Relaxed point defects in AgGaZnS3 (C2221)

Each is one defect in a periodic cell, named by the atoms that it adds and removes. Nearby atoms may have rearranged, and its site needn't be the most stable one. Unless it was free, the lattice is the bulk crystal's, which may come from another functional.

One S vacancy (Ag8Ga8S23Zn8, charge +2), relaxed in r2SCAN:
47
Lattice="2.8568 7.9392 5.5098 2.8568 -7.9392 5.5098 11.4273 0 0" pbc="T T T"
S 1.701 0.068 0.068
Ag 11.145 1.033 1.006
Ag 5.791 1.435 1.313
Ga 2.863 -1.391 1.378
Ga 8.564 -1.274 1.436
S 1.499 -2.725 2.597
S 7.205 -2.668 2.636
S 4.197 -0.004 2.667
S 9.846 0.017 2.822
S 7.233 2.714 2.885
Zn 2.825 -3.971 4.089
Zn 8.618 -3.887 4.058
Ag 11.45 -1.429 4.145
Ga 8.548 1.356 4.146
Zn 5.74 4.029 4.06
Ag 5.669 -1.389 4.22
Ga 3.316 0.885 4.474
Zn 10.99 4.36 4.489
S 7.145 -5.246 5.286
S 12.71 -5.193 5.344
S 4.107 2.787 5.268
S 7.306 0.024 5.521
S 9.876 2.668 5.476
S 9.886 -2.686 5.643
S 13.083 -0.096 5.551
S 7.045 5.193 5.638
S 12.735 5.268 5.641
S 4.135 -2.779 5.676
Zn 6.085 -3.624 6.429
Ag 5.63 1.422 6.793
Zn 11.354 -4.026 6.851
Ga 8.598 -1.274 6.895
Ag 11.473 1.331 6.882
Zn 8.53 3.929 6.949
Zn 14.223 3.929 6.895
Ga 14.308 -1.389 7.011
S 12.91 -2.777 8.118
S 7.207 -2.628 8.138
S 9.865 -0.005 8.282
S 15.564 0.01 8.271
S 7.188 2.675 8.389
S 12.936 2.699 8.363
Ga 8.586 1.348 9.595
Ga 14.262 1.334 9.621
Ag 11.437 -1.426 9.669
Ag 5.747 -1.258 9.751
S 13.042 -0.016 11.001

One S vacancy (Ag8Ga8S23Zn8, charge -2), relaxed in r2SCAN:
47
Lattice="2.8568 7.9392 5.5098 2.8568 -7.9392 5.5098 11.4273 0 0" pbc="T T T"
Ag 0.799 0.973 0.91
Ga 2.283 -1.28 1.306
Ga 8.658 -1.326 1.341
Ag 5.593 1.36 1.376
S 7.31 -2.706 2.573
S 9.913 0.095 2.648
S 3.971 -0.1 2.695
S 12.824 -2.89 2.805
S 1.492 2.614 2.791
S 7.206 2.682 2.872
Ag 5.703 -1.354 4.028
Ag 11.37 -1.322 4.127
Ga 2.883 1.293 4.089
Ga 8.599 1.312 4.09
Zn 11.474 4 4.088
Zn 2.861 -4.018 4.163
Zn 8.534 -3.989 4.185
Zn 5.739 4.037 4.162
S 9.915 2.737 5.331
S 6.96 -5.219 5.354
S 4.174 2.69 5.359
S 12.875 -5.399 5.494
S 7.345 -0.027 5.475
S 13.038 0.027 5.547
S 10.165 7.913 5.52
S 4.202 -2.691 5.647
S 12.87 5.269 5.554
S 6.921 5.363 5.634
S 9.915 -2.733 5.681
Zn 8.538 4.11 6.745
Zn 11.476 -4.072 6.868
Zn 5.744 -3.977 6.902
Ga 8.601 -1.316 6.93
Ga 14.321 -1.307 6.907
Ag 11.332 1.348 6.934
Ag 5.705 1.359 6.927
Zn 14.235 3.896 6.923
S 12.943 -2.698 8.127
S 7.185 -2.615 8.22
S 7.221 2.904 8.213
S 9.683 0.077 8.321
S 15.624 -0.094 8.361
S 12.932 2.633 8.448
Ag 11.356 -1.352 9.578
Ga 8.046 1.31 9.726
Ga 14.34 1.287 9.68
Ag 6.47 -0.968 10.083

One S vacancy (Ag8Ga8S23Zn8, charge +1, atomic moments summing to 0.7 μB), relaxed in r2SCAN:
47
Lattice="2.8568 7.9392 5.5098 2.8568 -7.9392 5.5098 11.4273 0 0" pbc="T T T"
Ag 11.154 1.031 0.989
Ag 5.734 1.451 1.345
Ga 2.899 -1.368 1.378
Ga 8.53 -1.253 1.436
S 1.512 -2.692 2.605
S 7.192 -2.673 2.638
S 4.191 -0.019 2.618
S 9.839 0.027 2.808
S 7.221 2.724 2.891
Zn 8.631 -3.884 4.04
Zn 2.824 -3.964 4.074
Ga 8.543 1.361 4.143
Zn 5.709 4.021 4.102
Ag 5.631 -1.434 4.241
Ag 11.459 -1.383 4.155
Zn 11.002 4.343 4.523
Ga 3.726 0.623 4.789
S 3.989 2.913 5.168
S 7.137 -5.235 5.251
S 12.703 -5.189 5.341
S 4.547 -7.894 5.537
S 10.156 -7.918 5.502
S 7.323 0.025 5.52
S 9.872 2.655 5.492
S 9.894 -2.683 5.632
S 13.092 -0.095 5.551
S 7.053 5.199 5.611
S 4.103 -2.848 5.726
S 12.717 5.298 5.667
Zn 6.092 -3.624 6.429
Ag 5.526 1.46 6.69
Zn 11.347 -4.027 6.857
Ga 8.615 -1.259 6.889
Ag 11.518 1.317 6.869
Zn 8.503 3.934 6.94
Zn 14.278 3.956 6.883
Ga 14.248 -1.384 7.002
S 12.913 -2.812 8.148
S 7.224 -2.611 8.109
S 9.878 0.013 8.279
S 15.539 0.004 8.282
S 7.149 2.651 8.351
S 12.962 2.724 8.351
Ga 8.564 1.35 9.579
Ga 14.254 1.336 9.622
Ag 11.453 -1.413 9.658
Ag 5.729 -1.282 9.721

One S vacancy (Ag8Ga8S23Zn8, charge -1, atomic moments summing to 0.7 μB), relaxed in r2SCAN:
47
Lattice="2.8568 7.9392 5.5098 2.8568 -7.9392 5.5098 11.4273 0 0" pbc="T T T"
Ag 0.757 0.975 0.902
Ga 2.421 -1.259 1.276
Ga 8.662 -1.32 1.342
Ag 5.614 1.347 1.38
S 7.304 -2.707 2.575
S 9.945 0.092 2.633
S 12.818 -2.796 2.713
S 3.963 -0.088 2.687
S 1.468 2.612 2.793
S 7.22 2.684 2.864
Ag 5.709 -1.354 4.032
Zn 2.827 -3.947 4.135
Ga 2.85 1.295 4.097
Ga 8.623 1.318 4.076
Zn 5.722 4.01 4.135
Zn 11.467 4.016 4.097
Zn 8.524 -4.001 4.167
Ag 11.35 -1.336 4.17
S 4.165 2.682 5.349
S 9.907 2.746 5.349
S 6.94 -5.251 5.37
S 12.892 -5.366 5.46
S 7.353 -0.013 5.461
S 12.887 5.298 5.542
S 10.175 7.922 5.521
S 4.198 -2.68 5.635
S 13.025 0.023 5.561
S 6.921 5.319 5.639
S 9.881 -2.749 5.685
Zn 8.531 4.057 6.81
Zn 11.481 -4.061 6.869
Zn 5.712 -3.978 6.909
Ga 8.567 -1.321 6.926
Ga 14.324 -1.305 6.917
Ag 5.692 1.347 6.897
Ag 11.332 1.363 6.946
Zn 14.225 3.897 6.896
S 12.939 -2.691 8.133
S 7.165 -2.624 8.22
S 9.679 0.062 8.342
S 7.19 2.83 8.292
S 15.64 -0.097 8.369
S 12.949 2.644 8.448
Ag 11.366 -1.355 9.609
Ga 8.164 1.29 9.742
Ga 14.35 1.287 9.675
Ag 6.446 -0.976 10.09

One Ga vacancy (Ag8Ga7S24Zn8, charge -3), relaxed in r2SCAN:
47
Lattice="2.8568 7.9392 5.5098 2.8568 -7.9392 5.5098 11.4273 0 0" pbc="T T T"
Ga 8.576 -1.329 1.341
Ga 2.851 -1.329 1.415
Ag 5.711 1.343 1.372
Ag 11.429 1.424 1.372
S 1.521 -2.722 2.638
S 7.241 -2.7 2.612
S 4.094 0.016 2.752
S 9.81 -0.004 2.761
S 7.199 2.684 2.914
S 1.538 2.752 2.868
Zn 11.33 4.049 4.027
Zn 8.605 -3.933 4.122
Zn 5.681 4.007 4.142
Zn 2.951 -3.881 4.236
Ag 5.648 -1.476 4.175
Ag 11.5 -1.243 4.213
Ga 2.735 1.306 4.166
Ga 8.552 1.322 4.162
S 7.082 -5.253 5.348
S 12.746 -5.183 5.396
S 4.179 2.716 5.357
S 9.906 2.677 5.405
S 10.189 -7.923 5.513
S 7.292 -0.007 5.523
S 13.169 -0.044 5.543
S 12.759 5.214 5.627
S 4.156 -2.678 5.697
S 9.917 -2.71 5.653
S 7.042 5.238 5.654
Zn 5.65 -3.952 6.763
Ag 11.549 1.306 6.795
Ga 8.57 -1.339 6.887
Zn 8.57 3.92 6.888
Zn 14.283 3.923 6.888
Zn 11.489 -3.954 7.014
Ag 5.594 1.316 6.978
S 7.225 -2.71 8.122
S 12.982 -2.68 8.08
S 15.404 -0.039 8.232
S 9.845 -0.009 8.255
S 7.234 2.681 8.373
S 12.959 2.713 8.416
Ag 11.493 -1.477 9.597
Ag 5.638 -1.256 9.558
Ga 8.586 1.322 9.614
Ga 14.406 1.307 9.611
S 7.329 -0.008 11.012

One Ga vacancy (Ag8Ga7S24Zn8, charge -2, atomic moments summing to 0.8 μB), relaxed in r2SCAN:
47
Lattice="2.8568 7.9392 5.5098 2.8568 -7.9392 5.5098 11.4273 0 0" pbc="T T T"
Ga 8.571 -1.325 1.346
Ga 2.856 -1.324 1.41
Ag 5.714 1.383 1.371
Ag 11.428 1.413 1.374
S 7.234 -2.696 2.621
S 1.51 -2.69 2.655
S 4.112 0.024 2.749
S 9.808 -0.005 2.766
S 1.534 2.733 2.892
S 7.211 2.699 2.914
Zn 11.343 4.044 4.043
Zn 8.606 -3.935 4.119
Zn 5.681 4.01 4.145
Zn 2.923 -3.898 4.223
Ag 5.627 -1.47 4.172
Ag 11.521 -1.186 4.237
Ga 2.781 1.315 4.179
Ga 8.546 1.321 4.164
S 7.065 -5.235 5.352
S 12.74 -5.208 5.378
S 4.205 2.708 5.396
S 9.906 2.682 5.405
S 10.171 -7.919 5.515
S 7.278 -0.01 5.531
S 9.926 -2.706 5.639
S 13.248 -0.082 5.567
S 7.051 5.246 5.647
S 12.765 5.241 5.613
S 4.14 -2.695 5.699
Ag 11.555 1.256 6.721
Zn 5.641 -3.964 6.808
Ga 8.57 -1.348 6.884
Zn 8.57 3.929 6.888
Zn 14.283 3.948 6.888
Zn 11.489 -3.964 6.976
Ag 5.59 1.272 7.051
S 7.216 -2.707 8.13
S 13.001 -2.696 8.063
S 15.339 -0.08 8.21
S 9.861 -0.016 8.245
S 7.233 2.689 8.377
S 12.936 2.698 8.376
Ag 5.625 -1.208 9.54
Ag 11.522 -1.475 9.595
Ga 8.593 1.32 9.612
Ga 14.364 1.307 9.594
S 7.331 -0.006 11.008

One interstitial S atom (Ag8Ga8S25Zn8, charge -2), loosely relaxed in r2SCAN:
49
Lattice="2.8568 7.9392 5.5098 2.8568 -7.9392 5.5098 11.4273 0 0" pbc="T T T"
S 7.391 -0.008 0.03
Ga 2.781 -1.421 1.265
Ga 8.599 -1.384 1.39
Ag 5.757 1.276 1.44
Ag 11.405 1.487 1.382
S 1.401 -2.941 2.238
S 4.067 -0.11 2.646
S 7.246 -2.702 2.681
S 9.791 0.053 2.723
S 7.369 2.746 2.726
S 1.54 2.654 2.918
Ag 11.118 -1.732 3.727
Zn 5.952 4.09 3.979
Ga 8.545 1.377 4.127
Zn 11.444 3.96 4.145
Ag 5.681 -1.359 4.152
Ga 2.826 1.144 4.152
Zn 2.727 -3.404 4.31
Zn 8.449 -3.866 4.411
S 13.268 -1.271 4.894
S 4.567 2.612 4.955
S 12.839 -5.098 5.37
S 9.831 2.764 5.384
S 4.379 -7.906 5.52
S 7.02 -5.275 5.537
S 7.265 0.111 5.531
S 12.754 5.163 5.641
S 7.154 5.294 5.576
S 9.854 -2.581 5.774
S 4.477 -2.69 5.906
S 13.4 1.454 6.177
Zn 14.36 3.535 6.44
Zn 11.554 -3.855 6.852
Ga 14.326 -1.256 6.88
Ga 8.504 -1.189 6.932
Zn 8.531 3.969 6.947
Ag 5.661 1.599 6.985
Zn 5.82 -4.039 7.104
Ag 11.193 1.586 7.213
S 7.288 -2.605 8.227
S 13.021 -2.647 8.205
S 15.543 0.101 8.325
S 9.697 0.096 8.388
S 7.166 2.912 8.525
S 12.838 2.88 8.768
Ag 11.476 -1.236 9.571
Ag 5.62 -1.356 9.67
Ga 8.443 1.468 9.731
Ga 14.275 1.454 9.713

One interstitial S atom (Ag8Ga8S25Zn8, charge -1, atomic moments summing to 0.6 μB), loosely relaxed in r2SCAN:
49
Lattice="2.8568 7.9392 5.5098 2.8568 -7.9392 5.5098 11.4273 0 0" pbc="T T T"
S 1.521 0.004 0.014
S 7.34 0.014 0.064
Ga 8.597 -1.351 1.4
Ga 2.78 -1.335 1.368
Ag 11.439 1.453 1.434
Ag 5.711 1.299 1.536
S 1.478 -2.861 2.459
S 7.24 -2.688 2.672
S 1.592 2.894 2.727
S 3.999 -0.019 2.799
S 9.798 0.068 2.75
S 7.302 2.762 2.825
Ag 11.11 -1.747 3.764
Ga 3.01 1.668 3.974
Zn 5.962 4.248 4.03
Ag 5.745 -1.243 4.102
Zn 2.816 -3.746 4.174
Ga 8.56 1.399 4.156
Zn 8.494 -3.905 4.257
Zn 11.529 3.865 4.288
S 4.533 2.889 5.147
S 7.083 -5.322 5.426
S 12.815 -5.189 5.372
S 12.905 -1.001 5.372
S 7.295 0.106 5.534
S 9.852 2.729 5.472
S 4.329 -2.685 5.625
S 9.836 -2.715 5.728
S 12.809 5.21 5.697
S 7.163 5.402 5.668
S 13.265 1.406 5.828
Zn 14.259 3.583 6.692
Zn 5.853 -3.914 6.796
Zn 11.525 -3.946 6.872
Ga 8.546 -1.244 6.866
Ag 5.608 1.479 6.926
Zn 8.526 3.985 6.942
Ga 14.299 -1.523 6.978
Ag 11.207 1.599 7.307
S 7.254 -2.601 8.132
S 15.46 0.033 8.24
S 13.044 -2.882 8.302
S 9.756 -0.034 8.373
S 7.2 2.76 8.446
S 12.94 2.825 8.616
Ag 11.583 -1.305 9.519
Ag 5.616 -1.342 9.603
Ga 8.497 1.358 9.697
Ga 14.274 1.355 9.703

One interstitial Ag atom (Ag9Ga8S24Zn8, charge +1), relaxed in r2SCAN:
49
Lattice="2.8568 7.9392 5.5098 2.8568 -7.9392 5.5098 11.4273 0 0" pbc="T T T"
Ga 3.007 -1.346 1.383
Ga 8.428 -1.346 1.377
Ag 11.429 -1.265 1.376
Ag 5.719 1.428 1.373
Ag 11.454 1.521 1.354
S 1.632 -2.776 2.628
S 7.186 -2.732 2.655
S 4.172 0.011 2.77
S 9.698 0.032 2.756
S 1.56 2.709 2.895
S 7.224 2.733 2.896
Zn 11.364 3.942 4.027
Zn 8.575 -3.915 4.141
Ga 2.885 1.312 4.131
Zn 5.715 4.025 4.128
Zn 2.925 -3.994 4.237
Ag 5.719 -1.378 4.168
Ag 11.42 -1.361 4.185
Ga 8.507 1.382 4.199
S 7.063 -5.21 5.368
S 12.73 -5.232 5.37
S 4.205 2.712 5.362
S 9.916 2.706 5.382
S 7.294 0.012 5.54
S 13.056 -0.004 5.499
S 9.899 -2.702 5.647
S 7.104 5.208 5.613
S 12.652 5.156 5.645
S 4.218 -2.709 5.674
Zn 5.745 -3.998 6.893
Zn 11.408 -4 6.885
Ga 8.575 -1.307 6.888
Ga 14.29 -1.336 6.887
Ag 5.688 1.393 6.902
Ag 11.467 1.394 6.863
Zn 14.289 3.82 6.895
Zn 8.572 3.921 6.89
S 7.252 -2.7 8.132
S 12.932 -2.707 8.102
S 9.855 0.018 8.232
S 15.521 0.001 8.272
S 7.227 2.704 8.395
S 12.939 2.708 8.418
Ag 5.697 -1.392 9.585
Ag 11.424 -1.379 9.599
Ga 14.261 1.309 9.648
Ga 8.637 1.379 9.577
S 7.45 0.01 11.002
S 12.973 0.004 11.004

One interstitial Zn atom (Ag8Ga8S24Zn9, charge +1, atomic moments summing to 0.7 μB), loosely relaxed in r2SCAN:
49
Lattice="2.8568 7.9392 5.5098 2.8568 -7.9392 5.5098 11.4273 0 0" pbc="T T T"
S 7.28 -0.08 0.091
Ga 2.853 -1.361 1.294
Ag 5.714 1.436 1.369
Ag 11.432 1.353 1.362
Ga 8.574 -1.359 1.467
S 1.534 -2.686 2.619
S 7.218 -2.739 2.658
S 4.144 -0.073 2.659
S 9.848 -0.004 2.778
S 7.312 2.684 2.815
S 12.913 2.702 2.874
Ga 2.94 1.329 3.916
Zn 5.853 4.056 3.963
Zn 2.868 -3.968 4.074
Ag 5.709 -1.358 4.139
Ag 11.41 -1.426 4.131
Ga 8.592 1.331 4.137
Zn 11.43 3.977 4.183
Zn 8.428 -3.886 4.297
S 4.332 2.703 5.122
S 6.965 -5.259 5.442
S 12.795 -5.234 5.383
S 9.914 2.7 5.401
S 7.322 0.006 5.484
S 13.124 0.006 5.478
S 4.198 -2.747 5.604
S 7.061 5.199 5.605
S 9.909 -2.691 5.679
S 12.75 5.251 5.656
Ag 5.726 1.404 6.824
Zn 5.687 -4.003 6.906
Zn 11.456 -4.004 6.867
Ga 14.286 -1.48 6.882
Ga 8.573 -1.289 6.878
Ag 11.424 1.398 6.916
Zn 14.284 1.611 6.886
Zn 8.568 3.937 6.887
Zn 14.278 4.054 6.901
S 7.234 -2.684 8.087
S 12.945 -2.745 8.164
S 9.821 0.004 8.276
S 15.442 0.01 8.284
S 7.227 2.687 8.368
S 12.797 2.695 8.645
Ag 5.718 -1.431 9.628
Ag 11.429 -1.366 9.623
Ga 8.548 1.316 9.633
Ga 14.198 1.327 9.857
S 7.29 -0.02 10.989

One interstitial Ga atom (Ag8Ga9S24Zn8, charge +3), loosely relaxed in r2SCAN:
49
Lattice="2.8568 7.9392 5.5098 2.8568 -7.9392 5.5098 11.4273 0 0" pbc="T T T"
S 1.583 0.029 0.022
Ag 11.388 1.459 1.325
Ga 2.89 -1.251 1.377
Ga 8.598 -1.229 1.356
Ag 5.776 1.478 1.38
S 7.328 -2.829 2.568
S 1.582 -2.6 2.673
S 4.205 0.032 2.724
S 9.89 -0.013 2.747
S 1.562 2.668 2.846
S 7.302 2.709 2.936
Zn 11.442 4.018 3.827
Zn 2.858 -3.932 4.117
Ga 8.513 1.193 4.079
Ga 2.944 1.348 4.094
Zn 5.744 4.003 4.14
Ag 5.663 -1.325 4.204
Ag 11.477 -1.315 4.209
Zn 8.64 -3.931 4.42
S 12.721 -5.236 5.301
S 9.857 2.849 5.319
S 7.047 -5.247 5.381
S 4.277 2.683 5.373
S 7.343 -0.079 5.514
S 13.139 0.052 5.503
S 4.207 -2.758 5.623
S 7.028 5.31 5.597
S 9.988 -2.654 5.715
S 12.73 5.107 5.671
Ag 11.159 1.002 6.509
Ga 14.323 -1.362 6.839
Zn 11.451 -4.062 6.877
Zn 5.725 -4.016 6.87
Ag 5.728 1.306 6.875
Ga 11.476 3.571 6.891
Zn 8.313 3.978 6.901
Zn 14.595 3.959 6.912
Ga 8.577 -1.369 6.96
S 7.249 -2.775 8.136
S 12.917 -2.67 8.054
S 15.568 -0.086 8.27
S 9.82 0.003 8.298
S 7.187 2.671 8.395
S 13.024 2.845 8.423
Ag 11.464 -1.383 9.616
Ag 5.831 -1.326 9.571
Ga 14.349 1.204 9.646
Ga 8.547 1.336 9.649
S 13.008 0.003 11.016

One interstitial Ga atom (Ag8Ga9S24Zn8, charge +1), loosely relaxed in r2SCAN:
49
Lattice="2.8568 7.9392 5.5098 2.8568 -7.9392 5.5098 11.4273 0 0" pbc="T T T"
S 7.274 0 0.042
Ga 2.793 -1.369 1.312
Ga 8.595 -1.319 1.343
Ag 5.701 1.415 1.394
Ag 11.438 1.386 1.361
S 7.362 -2.841 2.532
S 1.511 -2.709 2.638
S 4.018 0.026 2.659
S 9.837 -0.005 2.724
S 1.503 2.698 2.888
S 7.229 2.693 2.896
Ag 5.704 -1.52 3.607
Zn 2.839 -3.934 4.144
Ag 11.411 -1.373 4.117
Ga 8.601 1.323 4.093
Zn 5.734 4.03 4.102
Zn 8.601 -3.972 4.192
Ga 2.797 1.332 4.169
Zn 11.443 3.991 4.155
S 7.037 -5.243 5.376
S 12.76 -5.232 5.384
S 9.922 2.676 5.356
S 4.106 2.856 5.354
Ga 4.867 -0.042 5.544
S 7.393 -0.042 5.482
S 12.974 -0.015 5.548
S 9.942 -2.726 5.647
S 7.042 5.205 5.642
S 12.779 5.263 5.604
S 4.175 -2.733 5.68
Zn 8.588 3.902 6.827
Zn 5.72 -4.043 6.897
Zn 11.42 -4.032 6.895
Ga 8.611 -1.366 6.89
Ag 11.399 1.393 6.919
Zn 14.202 4.004 6.949
Ga 14.182 -1.375 6.954
Ag 5.464 1.844 7.221
S 7.249 -2.732 8.095
S 12.905 -2.755 8.183
S 9.832 -0.029 8.272
S 15.464 -0.024 8.351
S 12.934 2.695 8.419
S 7.31 2.766 8.449
Ag 5.742 -1.408 9.562
Ag 11.422 -1.384 9.67
Ga 8.59 1.285 9.651
Ga 14.233 1.343 9.711
S 7.279 -0.014 10.98

One interstitial Ga atom (Ag8Ga9S24Zn8, charge +2, atomic moments summing to 0.8 μB), relaxed in r2SCAN:
49
Lattice="2.8568 7.9392 5.5098 2.8568 -7.9392 5.5098 11.4273 0 0" pbc="T T T"
S 1.598 0.013 0.044
S 7.33 -0.01 0.038
Ga 8.657 -1.382 1.308
Ag 5.652 1.345 1.338
Ga 2.793 -1.398 1.361
Ag 11.409 1.393 1.381
S 7.328 -2.85 2.511
S 1.474 -2.685 2.67
S 9.833 -0.024 2.737
S 3.986 0.038 2.811
S 7.178 2.677 2.884
S 12.89 2.753 2.889
Ag 6.314 -0.78 3.187
Zn 2.804 -3.946 4.097
Ga 8.619 1.371 4.064
Zn 5.722 4.015 4.149
Zn 8.587 -3.957 4.178
Ag 11.416 -1.319 4.183
Ga 2.736 1.474 4.23
Zn 11.387 4.017 4.182
Ga 4.779 -0.51 5.226
S 7.01 -5.222 5.371
S 12.762 -5.197 5.414
S 9.891 2.684 5.388
S 4.183 2.757 5.427
S 7.371 -0.036 5.479
S 9.919 -2.714 5.637
S 13.02 0.005 5.574
S 12.835 5.203 5.593
S 4.108 -2.698 5.749
S 7.041 5.224 5.668
Zn 5.75 -4.024 6.93
Zn 11.374 -4.027 6.9
Ga 8.611 -1.4 6.925
Ag 5.671 1.275 6.93
Ag 11.415 1.411 6.916
Zn 8.516 3.876 6.875
Zn 14.252 3.949 6.961
Ga 14.098 -1.358 7.091
S 7.235 -2.722 8.151
S 9.788 0.021 8.249
S 12.8 -2.743 8.251
S 15.476 -0.043 8.363
S 7.171 2.679 8.398
S 12.94 2.695 8.433
Ag 5.773 -1.359 9.644
Ga 8.536 1.315 9.649
Ag 11.345 -1.271 9.718
Ga 14.268 1.373 9.711

S in place of one Ag atom (Ag7Ga8S25Zn8, charge +1), loosely relaxed in r2SCAN:
48
Lattice="2.8568 7.9392 5.5098 2.8568 -7.9392 5.5098 11.4273 0 0" pbc="T T T"
S 1.778 0.142 0.137
Ga 8.513 -1.32 1.338
S 0.758 1.527 1.327
Ag 5.713 1.355 1.352
Ga 2.92 -1.471 1.55
S 7.212 -2.744 2.562
S 1.456 -2.747 2.671
S 9.736 0.033 2.659
S 4.207 -0.087 2.792
S 1.776 2.624 2.807
S 7.158 2.713 2.889
Ag 11.308 -1.3 4.039
Zn 8.617 -3.859 4.082
Ga 8.491 1.268 4.065
Zn 5.673 3.996 4.121
Zn 2.758 -4.019 4.222
Ag 5.787 -1.497 4.202
Ga 2.964 1.154 4.225
Zn 11.272 4.058 4.198
S 9.853 2.637 5.337
S 12.644 -5.297 5.389
S 7.137 -5.163 5.366
S 4.148 2.711 5.373
S 13.015 -0.08 5.506
S 7.265 0.023 5.544
S 7.008 5.212 5.641
S 12.745 5.222 5.583
S 4.159 -2.755 5.662
S 9.881 -2.656 5.654
Zn 11.339 -4.054 6.847
Zn 5.858 -3.846 6.803
Ag 11.419 1.369 6.825
Ga 14.281 -1.37 6.923
Ga 8.56 -1.27 6.893
Ag 5.657 1.394 6.922
Zn 8.551 3.897 6.85
Zn 14.222 3.916 6.883
S 12.917 -2.786 8.088
S 7.211 -2.586 8.212
S 9.833 0.021 8.291
S 15.501 -0.013 8.287
S 7.196 2.733 8.41
S 12.892 2.694 8.354
Ag 11.401 -1.47 9.585
Ga 14.198 1.317 9.627
Ga 8.675 1.486 9.565
Ag 5.761 -1.22 9.776
S 12.942 -0.05 10.959

S in place of one Zn atom (Ag8Ga8S25Zn7, charge +2), loosely relaxed in r2SCAN:
48
Lattice="2.8568 7.9392 5.5098 2.8568 -7.9392 5.5098 11.4273 0 0" pbc="T T T"
S 7.271 -0.029 0.027
Ga 2.808 -1.377 1.206
Ga 8.568 -1.331 1.397
Ag 5.618 1.256 1.44
Ag 11.452 1.347 1.449
S 7.211 -2.725 2.613
S 1.429 -2.801 2.717
S 3.989 -0.198 2.728
S 7.279 2.662 2.724
S 9.82 -0.022 2.785
S 1.52 2.735 2.888
Zn 5.808 4.01 3.909
Ga 2.863 1.311 4.046
Ag 5.78 -1.357 4.131
Ga 8.579 1.381 4.091
Zn 11.415 4.063 4.132
Zn 2.921 -4.003 4.226
Ag 11.487 -1.282 4.173
Zn 8.436 -3.784 4.271
S 4.405 2.596 5.057
S 12.805 -5.271 5.407
S 7.038 -5.245 5.422
S 9.909 2.738 5.356
S 7.271 0.101 5.494
S 13.04 0.09 5.544
S 4.211 -2.68 5.636
S 9.911 -2.631 5.634
S 7.022 5.171 5.572
S 12.719 5.318 5.593
Zn 11.46 -3.977 6.829
Zn 5.702 -3.975 6.911
Ga 14.258 -1.328 6.863
Ga 8.584 -1.213 6.856
Ag 5.606 1.447 6.852
Ag 11.482 1.513 6.922
Zn 8.548 3.92 6.862
S 14.551 3.561 7.354
S 12.915 -2.674 8.109
S 7.267 -2.634 8.061
S 9.854 0.089 8.246
S 15.551 -0.027 8.262
S 7.198 2.69 8.37
S 12.994 2.772 8.575
Ag 5.666 -1.477 9.586
Ag 11.4 -1.354 9.611
Ga 8.557 1.35 9.646
Ga 14.357 1.23 9.757
S 7.24 -0.008 10.961

S in place of one Zn atom (Ag8Ga8S25Zn7, charge +1, atomic moments summing to 0.7 μB), loosely relaxed in r2SCAN:
48
Lattice="2.8568 7.9392 5.5098 2.8568 -7.9392 5.5098 11.4273 0 0" pbc="T T T"
S 7.242 0.01 0.025
Ga 2.806 -1.387 1.219
Ga 8.546 -1.333 1.336
Ag 11.446 1.358 1.432
Ag 5.594 1.29 1.477
S 7.202 -2.716 2.594
S 1.469 -2.782 2.738
S 3.98 -0.181 2.733
S 9.808 -0.033 2.742
S 7.291 2.672 2.744
S 1.513 2.742 2.881
Zn 5.797 4.001 3.914
Ag 5.765 -1.347 4.119
Ga 2.86 1.329 4.056
Ga 8.579 1.347 4.082
Zn 11.401 4.071 4.122
Zn 2.95 -3.983 4.223
Zn 8.432 -3.78 4.249
Ag 11.453 -1.279 4.166
S 4.422 2.579 5.071
S 9.903 2.722 5.34
S 12.807 -5.259 5.389
S 7.038 -5.241 5.412
S 7.303 0.064 5.496
S 13.034 0.088 5.534
S 9.91 -2.648 5.639
S 7.017 5.159 5.582
S 12.703 5.283 5.59
S 4.223 -2.666 5.654
Zn 11.461 -3.989 6.823
Zn 5.714 -3.977 6.911
Ga 14.256 -1.316 6.868
Ga 8.595 -1.236 6.869
Ag 5.65 1.42 6.87
Ag 11.486 1.53 6.927
Zn 8.556 3.907 6.857
S 14.618 3.529 7.393
S 12.913 -2.681 8.095
S 7.261 -2.638 8.077
S 9.861 0.085 8.247
S 15.525 -0.007 8.268
S 7.217 2.693 8.38
S 12.978 2.795 8.576
Ag 5.648 -1.461 9.605
Ag 11.394 -1.374 9.623
Ga 8.564 1.343 9.644
Ga 14.32 1.256 9.746
S 7.258 -0.011 10.964

S in place of one Ga atom (Ag8Ga7S25Zn8, charge +1, atomic moments summing to 1.5 μB), relaxed in r2SCAN:
48
Lattice="2.8568 7.9392 5.5098 2.8568 -7.9392 5.5098 11.4273 0 0" pbc="T T T"
S 1.621 -0.004 0.033
Ga 2.888 -1.344 1.381
Ga 8.54 -1.342 1.373
Ag 5.709 1.316 1.372
Ag 11.424 1.396 1.374
S 1.498 -2.688 2.61
S 7.19 -2.696 2.64
S 9.804 -0.004 2.723
S 4.123 -0.046 2.799
S 1.548 2.705 2.848
S 7.188 2.706 2.878
Zn 2.731 -4.038 4.026
Zn 8.574 -3.898 4.122
Ag 11.511 -1.22 4.128
Ga 2.853 1.335 4.114
Ga 8.548 1.312 4.09
Zn 5.707 4.042 4.136
Ag 5.643 -1.439 4.244
Zn 11.549 3.905 4.234
S 4.184 2.745 5.346
S 9.873 2.711 5.345
S 7.088 -5.228 5.381
S 12.727 -5.232 5.415
S 7.305 0.007 5.495
S 12.905 0.23 5.49
S 9.913 -2.639 5.603
S 7.091 5.242 5.62
S 4.117 -2.948 5.668
S 12.784 5.253 5.65
Zn 11.285 -4.058 6.812
Ag 5.775 1.496 6.836
S 14.283 -1.834 6.885
Ga 8.568 -1.303 6.882
Ag 11.36 1.499 6.93
Zn 8.568 3.942 6.886
Zn 14.282 3.928 6.886
Zn 5.847 -4.057 6.962
S 13.021 -2.944 8.099
S 7.221 -2.636 8.166
S 9.828 0.007 8.272
S 15.664 0.236 8.286
S 7.263 2.706 8.424
S 12.951 2.742 8.422
Ag 11.493 -1.431 9.525
Ag 5.632 -1.215 9.643
Ga 8.59 1.312 9.684
Ga 14.281 1.337 9.66
S 13.013 -0.047 10.974
